Relaxed structures: amorphous Sb24Ge23.5Se52.5

A learned potential made each cell by melting and quenching, and set its density. DFT then relaxed only the atoms.

A cell of the glass (Ge19Sb20Se43), relaxed in r2SCAN-D3:
82
Lattice="13.4529 0 0 0 13.4529 0 0 0 13.4529" pbc="T T T"
Ge 4.103 0.186 0.543
Sb 12.184 3.163 0.557
Se 6.46 0.295 0.927
Sb 7.131 9.887 1.221
Ge 1.642 6.43 1.415
Se 4.732 7.115 1.447
Se 3.409 11.565 1.462
Ge 2.577 1.919 1.613
Sb 8.717 7.477 1.584
Se 13.24 12.257 1.599
Se 12.603 5.987 1.863
Se 1.34 8.856 2.574
Ge 0.794 0.617 2.749
Se 6.303 3.818 2.898
Sb 2.912 4.249 2.883
Se 10.878 9.385 2.976
Ge 12.71 7.901 3.202
Sb 12.284 2.21 3.322
Se 8.172 11.356 3.255
Ge 5.688 6.098 3.427
Ge 6.746 0.013 3.63
Ge 3.952 12.522 3.64
Se 10.152 4.796 3.741
Se 8.994 1.152 3.859
Se 7.54 7.434 3.948
Ge 8.299 3.387 4.193
Sb 11.815 11.432 4.277
Sb 0.618 4.086 4.539
Se 4.378 10.286 4.624
Se 1.614 13.184 4.845
Se 4.07 6.404 5.137
Sb 0.865 9.95 5.111
Se 13.167 7.602 5.536
Ge 7.554 10.362 5.541
Se 4.349 2.391 5.611
Sb 9.776 5.622 6.225
Sb 1.864 2.152 6.36
Se 10.113 10.915 6.375
Se 12.1 0.678 6.475
Se 7.874 3.806 6.519
Se 6.658 12.502 6.627
Sb 4.874 4.593 6.965
Sb 4.408 11.232 7.022
Sb 9.648 13.376 7.135
Se 11.498 4.001 7.32
Se 5.034 8.808 7.734
Se 2.336 4.671 7.939
Se 13.425 10.729 7.958
Ge 12.738 12.952 8.405
Sb 12.81 5.996 8.466
Se 10.598 7.258 9.092
Se 8.393 10.123 9.412
Se 1.103 0.309 9.649
Ge 5.007 0.379 9.624
Se 5.363 2.882 9.631
Se 6.869 6.445 9.603
Ge 6.46 8.712 9.622
Se 10.638 12.952 9.599
Sb 1.788 11.025 9.914
Se 0.864 8.253 10.005
Ge 11.472 2.128 10.259
Sb 2.949 3.65 10.304
Se 9.34 3.32 10.41
Ge 11.919 9.262 10.354
Se 7.311 0.182 10.695
Se 12.995 4.826 10.867
Se 3.575 5.994 11.315
Ge 10.579 6.054 11.341
Ge 7.468 11.252 11.293
Se 5.516 9.886 11.541
Se 3.609 13.36 11.681
Se 0.281 10.862 12.005
Ge 0.443 6.954 12.176
Ge 6.436 1.994 12.495
Sb 7.682 6.127 12.485
Se 11.403 0.974 12.598
Se 11.634 8.052 12.584
Sb 0.444 13.366 12.693
Sb 8.756 3.438 12.952
Se 8.928 10.978 13.109
Se 1.267 2.955 13.292
Sb 5.039 5.09 13.254

A cell of the glass (Ge19Sb20Se43), relaxed in r2SCAN-D3:
82
Lattice="13.4529 0 0 0 13.4529 0 0 0 13.4529" pbc="T T T"
Se 8.123 8.056 0.026
Se 12.882 3.18 0.374
Ge 12.058 5.39 0.385
Se 11.417 9.74 0.626
Se 5.369 10.314 0.683
Se 1.587 11.281 0.919
Ge 10.852 2.179 1.208
Sb 7.129 5.333 1.197
Sb 2.541 8.954 1.746
Se 5.68 3.193 2.095
Sb 7.192 9.338 2.395
Se 11.21 6.14 2.452
Sb 9.488 4.222 2.613
Sb 11.47 0.155 2.758
Sb 0.641 1.276 2.767
Se 2.361 5.122 2.77
Ge 12.255 10.506 2.877
Se 4.762 13.433 2.863
Se 0.384 8.161 3.039
Ge 6.989 1.249 3.063
Sb 5.565 6.968 3.12
Ge 5.307 11.143 3.743
Se 10.358 9.239 3.816
Se 3.083 10.232 3.911
Sb 3.697 3.556 4.379
Sb 13.361 3.702 4.437
Ge 1.44 6.498 4.604
Se 8.688 12.328 4.767
Se 1.492 13.399 4.798
Ge 3.753 0.773 5.074
Se 7.019 6.091 5.206
Se 6.769 1.907 5.563
Sb 9.545 4.049 5.689
Se 12.084 12.092 5.825
Se 11.57 2.426 5.881
Se 10.787 6.354 5.97
Sb 3.739 7.753 6.015
Sb 6.521 8.811 5.985
Sb 10.092 10.465 6.059
Ge 0.644 10.708 6.235
Se 5.208 11.606 6.205
Se 1.742 3.521 6.27
Ge 7.119 13.115 6.291
Sb 4.878 5.172 6.573
Se 12.75 8.964 7.641
Sb 0.029 1.022 7.862
Ge 10.442 6.332 8.299
Se 1.218 12.06 8.5
Se 7.924 12.821 8.51
Ge 7.119 8.374 8.639
Se 11.08 0.685 8.901
Se 9.381 4.275 8.88
Se 6.349 6.157 9.193
Se 9.463 8.313 9.177
Se 3.798 9.071 9.348
Ge 12.917 10.63 9.261
Se 4.065 13.305 9.282
Se 2.482 5.579 9.454
Se 12.523 6.025 9.469
Sb 3.26 2.993 9.676
Ge 6.279 0.514 9.804
Se 6.597 2.81 9.76
Se 0.781 2.245 10.057
Ge 4.265 6.883 10.145
Sb 5.934 10.232 10.249
Ge 11.28 12.216 10.234
Sb 11.306 3.854 10.633
Se 0.563 9.517 11.103
Se 9.355 11.43 11.209
Ge 11.951 7.674 11.488
Sb 3.938 12.446 11.811
Se 12.525 12.958 12.244
Se 6.333 13.392 12.171
Se 3.573 2.924 12.273
Se 10.136 5.445 12.394
Sb 6.139 2.867 12.469
Se 4.512 6.919 12.506
Ge 6.1 8.731 12.487
Se 9.532 1.689 12.752
Se 0.3 6.647 12.868
Ge 13.213 10.768 13.002
Ge 10.152 12.711 13.397

A cell of the glass (Ge19Sb18Se41), relaxed in r2SCAN-D3:
78
Lattice="13.2202 0 0 0 13.2202 0 0 0 13.2202" pbc="T T T"
Ge 7.647 9.801 0.425
Se 9.57 12.275 0.525
Se 0.113 8.801 0.62
Se 2.323 12.721 0.579
Se 4.747 4.811 1.244
Ge 0.057 4.957 1.164
Sb 7.27 5.772 1.329
Se 0.701 2.716 1.373
Se 8.427 2.839 1.531
Se 10.936 5.195 1.454
Se 5.852 8.097 1.494
Se 9.427 8.412 1.558
Ge 2.093 8.099 1.816
Sb 11.733 12.09 1.99
Ge 11.609 9.435 2.131
Ge 3.411 13.081 2.682
Sb 7.306 0.831 2.751
Se 4.814 1.765 2.796
Ge 10.545 3.147 2.814
Se 1.194 6.1 2.941
Se 4.59 11.127 3.214
Ge 1.841 3.231 3.631
Sb 2.432 9.763 3.986
Se 1.665 0.46 4.228
Se 10.554 12.731 4.185
Se 7.745 9.939 4.304
Se 6.782 5.255 4.49
Ge 11.335 8.744 4.494
Ge 8.789 3.875 4.629
Sb 4.365 7.698 4.643
Se 9.952 6.869 4.662
Se 7.763 1.695 5.118
Se 13.07 3.518 5.232
Se 0.151 8.129 5.624
Sb 9.85 10.684 5.692
Ge 6.214 9.176 5.956
Sb 3.232 0.776 6.418
Se 3.507 3.381 6.472
Ge 11.153 6.107 6.659
Se 3.176 6.731 6.748
Ge 1.196 3.325 7.135
Se 9.245 4.311 7.091
Se 2.996 10.79 7.104
Sb 6.702 5.097 7.184
Se 7.148 7.682 7.64
Ge 12.622 9.042 7.716
Se 12.604 11.382 7.674
Sb 5.501 11.013 7.816
Sb 9.023 0.42 7.99
Se 1.221 1.096 8.016
Se 10.517 8.148 8.154
Ge 3.04 8.627 8.204
Se 6.753 1.711 8.318
Se 0.527 4.886 8.776
Sb 11.137 2.048 9.314
Se 0.989 8.415 9.433
Sb 5.3 8.739 9.663
Ge 0.275 11.27 10.044
Sb 8.137 11.841 10.015
Se 7.267 4.988 10.265
Ge 6.393 0.626 10.421
Sb 9.846 5.428 10.365
Se 4.108 13.099 10.461
Se 3.815 4.172 10.673
Se 12.149 0.299 10.975
Sb 1.253 3.672 10.974
Se 11.558 10.042 11.171
Se 10.466 3.213 11.504
Se 8.144 8.438 11.511
Ge 10.341 12.014 11.517
Se 3.478 9.663 11.689
Ge 6.574 6.539 11.956
Se 0.583 5.875 12.226
Ge 10.342 7.488 12.343
Se 6.707 1.898 12.376
Sb 4.502 11.818 12.707
Sb 4.255 2.755 12.827
Sb 3.936 7.165 12.985

A cell of the glass (Ge19Sb20Se43), relaxed in r2SCAN-D3:
82
Lattice="13.4529 0 0 0 13.4529 0 0 0 13.4529" pbc="T T T"
Se 1.635 3.012 0.271
Se 12.661 8.759 0.535
Sb 7.136 2.422 0.628
Se 5.427 4.518 0.749
Ge 11.832 12.536 0.678
Se 6.246 8.846 0.859
Sb 10.674 4.092 1.122
Ge 1.319 9.508 1.349
Sb 7.408 12.565 1.55
Se 11.744 1.477 1.638
Se 9.768 6.803 1.588
Ge 4.792 7.064 1.604
Se 4.307 1.061 1.781
Sb 9.033 10.29 1.782
Sb 1.284 12.069 2.13
Ge 12.111 7.197 2.272
Sb 4.226 11.931 2.264
Sb 0.614 2.104 2.553
Sb 0.598 5.188 2.8
Se 11.078 11.6 2.78
Se 7.982 2.997 3.049
Se 2.014 7.998 3.062
Se 6.41 6.144 3.26
Sb 8.796 0.709 3.983
Ge 8.152 9.352 4.147
Sb 9.037 6.8 4.177
Se 11.383 8.381 4.312
Se 3.231 4.709 4.723
Se 5.828 9.489 4.736
Sb 0.615 11.61 4.916
Se 12.878 4.985 5.08
Ge 0.902 8.885 5.096
Se 6.54 13.384 5.129
Ge 5.189 6.565 5.394
Sb 5.074 3.062 5.822
Se 9.369 10.704 5.755
Se 2.931 12.273 5.917
Se 1.455 1.87 6.246
Sb 9.748 2.457 6.294
Se 11.268 0.374 6.428
Se 6.973 4.779 6.4
Ge 12.522 7.48 6.41
Se 2.607 8.396 6.711
Ge 7.53 11.941 6.709
Sb 1.334 4.378 6.878
Ge 5.888 10.157 7.071
Ge 3.478 10.473 7.338
Se 9.911 6.807 7.469
Ge 13.014 1.426 7.634
Se 12.194 9.895 7.7
Se 4.222 3.202 8.241
Se 12.318 3.579 8.231
Ge 5.135 5.551 8.265
Ge 9.727 9.271 8.256
Se 8.234 2.054 8.383
Se 6.669 8.369 8.422
Ge 8.234 13.189 8.702
Se 0.053 13.33 9.369
Se 13.297 6.667 9.605
Se 2.867 10.765 9.6
Sb 2.623 13.38 9.602
Sb 10.743 6.061 9.838
Se 3.191 7.075 9.777
Se 10.101 12.135 9.751
Sb 12.853 9.169 10.108
Se 6.557 12.708 10.345
Se 1.538 3.691 10.449
Se 6.46 5.584 10.51
Ge 5.394 7.993 10.648
Se 10.409 8.471 10.929
Se 4.877 2.18 11.437
Sb 8.384 11.345 11.589
Sb 2.386 5.714 11.814
Ge 13.166 2.834 11.907
Ge 4.788 4.531 11.939
Se 2.36 12.924 12.215
Se 9.023 3.619 12.707
Se 12.325 5.04 12.794
Se 2.618 9.135 12.855
Ge 3.333 1.419 13.096
Sb 4.736 10.704 13.14
Se 9.274 13.184 13.221

A cell of the glass (Ge19Sb20Se43), relaxed in r2SCAN-D3:
82
Lattice="13.4529 0 0 0 13.4529 0 0 0 13.4529" pbc="T T T"
Se 12.855 0.775 0.041
Se 2.334 3.265 0.028
Se 9.734 8.587 0.238
Sb 4.396 1.743 0.493
Sb 12.57 4.039 0.622
Se 3.042 9.615 0.723
Se 4.168 6.523 0.797
Se 13.118 6.63 1.019
Ge 0.801 12.981 1.571
Sb 7.694 5.339 1.734
Sb 9.046 1.879 1.764
Sb 7.126 13.208 2.139
Sb 13.186 9.499 2.188
Ge 10.452 9.102 2.519
Se 8.748 11.05 2.537
Ge 5.517 6.37 2.826
Se 12.577 11.918 2.87
Se 4.112 1.729 3.084
Se 11.258 1.489 3.262
Sb 11.44 4.106 3.266
Ge 2.389 0.14 3.381
Se 5.886 8.611 3.617
Sb 7.427 3.275 3.68
Se 3.046 11.312 3.887
Se 0.419 4.41 4.09
Sb 3.585 5.062 4.108
Se 9.731 7.082 4.111
Sb 2.682 7.762 4.696
Se 6.858 13.197 4.71
Ge 8.634 11.624 4.883
Sb 13.389 6.846 5.006
Ge 7.717 8.042 5.006
Se 1.199 0.551 5.439
Ge 9.985 1.336 5.502
Sb 9.114 4.713 5.577
Se 10.579 12.44 5.914
Ge 2.198 11.861 6.042
Se 4.935 2.128 6.312
Se 8.065 9.888 6.402
Se 7.15 6.264 6.488
Se 0.472 10.329 6.589
Se 11.865 2.468 6.738
Sb 4.411 4.707 6.838
Se 3.695 7.848 7.095
Se 1.846 4.155 7.401
Se 11.29 8.247 7.4
Se 8.077 2.485 7.576
Se 3.911 12.167 7.624
Ge 12.907 6.333 7.663
Sb 3.051 1.259 7.752
Ge 10.277 2.857 8.411
Ge 1.823 7.303 8.546
Ge 0.289 10.546 8.986
Se 9.949 5.056 9.233
Se 7.181 13.2 9.261
Sb 7.431 4.379 9.582
Se 0.337 12.824 9.625
Ge 2.307 3.899 9.736
Sb 11.373 9.401 9.661
Se 10.824 1.221 10.047
Se 4.143 2.446 10.056
Se 2.117 9.373 10.051
Se 7.829 9.478 10.318
Se 2.873 6.073 10.445
Se 0.2 3.078 10.495
Sb 5.666 8.049 10.616
Ge 8.652 0.826 10.781
Se 12.425 7.306 10.859
Ge 7.208 11.622 11.042
Sb 2.524 12.972 11.091
Se 7.701 2.775 11.699
Se 7.326 6.371 11.661
Ge 1.206 1.656 12.155
Ge 1.162 8.154 12.196
Se 5.272 11.654 12.351
Se 8.952 12.569 12.398
Se 10.411 4.774 12.799
Ge 11.269 6.951 13.017
Se 13.165 10.216 12.979
Sb 5.636 4.513 13.259
Sb 5.493 9.183 13.31
Ge 1.779 11.489 13.296

A cell of the glass (Ge19Sb18Se41), relaxed in r2SCAN-D3:
78
Lattice="13.2202 0 0 0 13.2202 0 0 0 13.2202" pbc="T T T"
Se 2.502 4.845 0.12
Se 11.398 4.251 0.445
Sb 8.006 2.035 0.464
Sb 5.915 11.524 0.659
Sb 3.822 1.763 0.853
Ge 12.426 2.161 1.003
Ge 11.811 11.839 1.033
Se 10.36 10.046 1.468
Se 0.688 10.779 1.525
Ge 8.121 10.766 2.022
Se 11.09 0.55 2.199
Se 7.193 8.596 2.172
Sb 8.298 4.583 2.538
Sb 5.622 0.361 2.649
Sb 2.962 5.618 2.625
Se 0.567 3.042 2.725
Ge 12.139 4.772 2.667
Se 5.566 6.034 2.99
Se 12.992 6.979 2.953
Sb 9.217 7.29 3.102
Se 3.723 12.029 3.587
Se 3.377 3.388 3.991
Se 10.395 4.28 4.143
Se 8.454 11.575 4.275
Se 7.344 3.042 4.436
Ge 5.416 4.37 4.677
Se 0.763 0.623 5.279
Ge 0.388 6.632 5.276
Sb 0.808 11.275 5.269
Se 2.689 7.151 5.403
Se 5.512 9.136 5.459
Ge 7.791 9.75 5.638
Ge 4.722 11.357 5.648
Se 8.938 7.691 5.684
Se 13.062 4.449 5.994
Se 10.121 1.343 6.073
Se 12.428 8.165 6.617
Ge 12.138 0.373 6.754
Se 4.046 1.603 6.807
Se 5.576 5.239 6.863
Se 11.985 11.255 6.86
Se 2.767 11.095 7.092
Sb 6.468 12.905 7.054
Ge 11.414 5.22 7.741
Se 8.105 10.857 7.707
Ge 10.669 2.75 7.962
Sb 2.998 6.737 7.952
Ge 1.816 4.13 8.184
Ge 2.886 0.121 8.474
Sb 0.914 8.618 8.531
Sb 5.345 3.128 8.579
Se 12.479 1.354 8.88
Ge 7.304 8.279 8.961
Se 9.823 8.174 9.149
Se 8.593 2.471 9.171
Se 5.083 12.157 9.177
Se 13.051 4.726 9.786
Se 3.355 3.65 10.156
Se 6.82 5.76 10.222
Ge 0.646 6.876 10.533
Sb 9.842 12.408 10.473
Sb 9.371 5.413 10.576
Ge 5.483 0.933 10.74
Se 0.237 11.071 10.845
Se 7.067 9.435 11.279
Sb 9.756 9.435 11.395
Sb 9.771 2.665 11.518
Sb 3.238 6.537 11.516
Ge 12.029 12.589 11.965
Sb 7.549 12.96 12.072
Se 3.782 13.119 12.176
Se 0.241 1.283 12.321
Ge 6.696 7.133 12.437
Se 12.624 7.676 12.473
Se 3.1 8.961 12.579
Ge 0.827 9.61 12.665
Se 9.171 6.738 12.828
Se 5.753 3.195 13.054
